Relaxed structures: F-43m CdS(110) on Cmcm Sr2Ta2O7(010)

1 cell of CdS(110) on 1 of Sr2Ta2O7(010), with [1-10] along [100]; the film is strained by −2.9% and −4.6% in the plane and +4.0% along its normal. The learned potential PET-MAD placed the film on the substrate, for up to three pairs of terminations. DFT then relaxed up to 6 Å on each side of the interface, with the rest of the substrate held and the rest of the film rigid, and the same atoms of each slab alone.

The interface (11 Cd, 28 O, 11 S, 8 Sr and 8 Ta atoms), relaxed in r2SCAN+rVV10:
66
Lattice="3.9549 0 0 0 5.6893 0 0 0 64" pbc="T T F"
O 1.979 2.858 7.628
O 1.978 5.657 7.641
Sr 0 4.257 8.134
Ta 1.979 1.418 8.747
O 0 1.422 9.11
O 1.977 0.03 10.477
O 1.975 2.824 10.469
Sr 0.005 1.424 11.714
Ta 1.982 4.268 11.701
O 0 4.267 11.91
O 1.977 0 13.191
O 1.977 2.845 13.191
O 0 1.422 14.473
Sr 0 4.267 14.646
Ta 1.977 1.422 14.688
O 1.977 2.893 15.896
O 1.977 5.641 15.896
O 0 4.267 17.256
Ta 1.977 4.267 17.542
O 1.977 2.907 18.814
O 1.977 5.627 18.814
Sr 0 1.422 18.98
Sr 1.977 4.267 20.996
O 0 0.062 21.162
O 0 2.783 21.162
Ta 0 1.422 22.433
O 1.977 1.422 22.719
O 0 0.048 24.079
O 0 2.796 24.079
Sr 1.977 1.422 25.329
Ta 0 4.267 25.287
O 1.977 4.267 25.502
O 0 0 26.784
O 0 2.845 26.784
O 1.978 1.396 28.083
Sr 1.978 4.269 28.227
Ta 0 1.407 28.289
O 0 3.011 29.34
O 0 0.071 29.63
O 1.978 4.274 30.872
Ta 0 4.05 31.154
O 0 2.435 31.964
Sr 1.978 1.023 32.219
O 0 5.199 32.66
S 1.977 2.659 34.661
Cd 0 4.147 34.75
Cd 1.977 1.468 36.849
S 3.954 5.598 36.801
S 1.976 2.758 38.993
Cd 3.953 4.304 38.958
Cd 1.976 1.439 41.127
S 3.953 5.586 41.125
S 1.976 2.741 43.282
Cd 3.954 4.284 43.283
Cd 1.976 1.439 45.439
S 3.953 5.586 45.438
S 1.976 2.741 47.594
Cd 3.954 4.284 47.595
S 3.953 5.586 49.75
Cd 1.976 1.439 49.751
Cd 3.954 4.234 51.849
S 1.976 2.692 51.942
S 3.954 5.588 53.97
Cd 1.977 1.438 54.179
Cd 3.954 3.847 55.699
S 1.977 2.595 56.393

The strained slab of F-43m CdS(110) alone (11 Cd and 11 S atoms), relaxed in r2SCAN+rVV10:
22
Lattice="3.9549 0 0 0 5.6893 0 0 0 35.84" pbc="T T F"
S 1.973 2.566 6.966
Cd 3.95 3.818 7.659
Cd 1.972 1.409 9.179
S 3.95 5.559 9.388
S 1.972 2.662 11.417
Cd 3.949 4.205 11.508
Cd 1.972 1.41 13.608
S 3.949 5.556 13.607
S 1.971 2.712 15.763
Cd 3.949 4.255 15.764
Cd 1.972 1.41 17.921
S 3.949 5.556 17.919
S 1.971 2.712 20.075
Cd 3.949 4.255 20.077
Cd 1.972 1.41 22.233
S 3.949 5.556 22.232
Cd 3.949 4.205 24.331
S 1.972 2.662 24.424
S 3.95 5.559 26.451
Cd 1.973 1.409 26.661
Cd 3.95 3.818 28.181
S 1.973 2.566 28.874
